Relaxed crystal structures

Na2MgSiTe4 (I-4), relaxed in r2SCAN+rVV10:
{"group": "I-4", "cell": {"a": 7.361, "c": 9.82}, "sites": [["Na", "2a", 0, 0, 0], ["Na", "2c", 0, 0.5, 0.25], ["Mg", "2d", 0, 0.5, 0.75], ["Si", "2b", 0, 0, 0.5], ["Te", "8g", 0.3066, 0.28, 0.1317]]}

LiMg6InTe8 (Imm2), relaxed in r2SCAN+rVV10:
{"group": "Imm2", "cell": {"a": 9.092, "b": 9.102, "c": 12.823}, "sites": [["Li", "2a", 0, 0, 0], ["In", "2b", 0, 0.5, 0.0123], ["Mg", "2a", 0, 0, 0.511], ["Mg", "2b", 0, 0.5, 0.4994], ["Mg", "8e", 0.2511, 0.2611, 0.256], ["Te", "4d", 0, 0.2415, 0.13], ["Te", "4d", 0, 0.2529, 0.6302], ["Te", "4c", 0.2455, 0, 0.8843], ["Te", "4c", 0.2492, 0, 0.379]]}

NaLiMgSiTe4 (Pc), relaxed in r2SCAN+rVV10:
{"group": "Pn", "cell": {"a": 9.764, "b": 7.34, "c": 7.195, "beta": 90.06}, "sites": [["Na", "2a", 0, 0.832, 0.995], ["Li", "2a", 0.2556, 0.3128, 0.0125], ["Mg", "2a", 0.7473, 0.3157, 0.0146], ["Si", "2a", 0.0005, 0.1854, 0.519], ["Te", "2a", 0.9997, 0.854, 0.4296], ["Te", "2a", 0.0032, 0.2331, 0.8658], ["Te", "2a", 0.214, 0.3259, 0.3904], ["Te", "2a", 0.7852, 0.3303, 0.4]]}

NaMg2GaTe4 (C2/m), relaxed in r2SCAN+rVV10:
{"group": "C2/m", "cell": {"a": 15.327, "b": 9.006, "c": 7.757, "beta": 93.05}, "sites": [["Na", "4e", 0.25, 0.25, 0], ["Ga", "4i", 0.1727, 0, 0.6159], ["Mg", "8j", 0.4207, 0.247, 0.6492], ["Te", "4i", 0.171, 0, 0.2718], ["Te", "4i", 0.668, 0, 0.2226], ["Te", "8j", 0.3991, 0.2484, 0.2863]]}

NaMg2GaTe4 (Pc), relaxed in r2SCAN+rVV10:
{"group": "Pn", "cell": {"a": 9.003, "b": 8.024, "c": 7.471, "beta": 90.25}, "sites": [["Na", "2a", 0.25, 0.3386, 0], ["Mg", "2a", -0.0106, 0.8483, -0.0093], ["Mg", "2a", 0.7405, 0.319, -0.005], ["Ga", "2a", -0.0064, 0.1669, 0.4954], ["Te", "2a", 0.0024, 0.865, 0.365], ["Te", "2a", 0.9863, 0.1665, 0.8462], ["Te", "2a", 0.2318, 0.3399, 0.4019], ["Te", "2a", 0.7511, 0.3083, 0.3692]]}
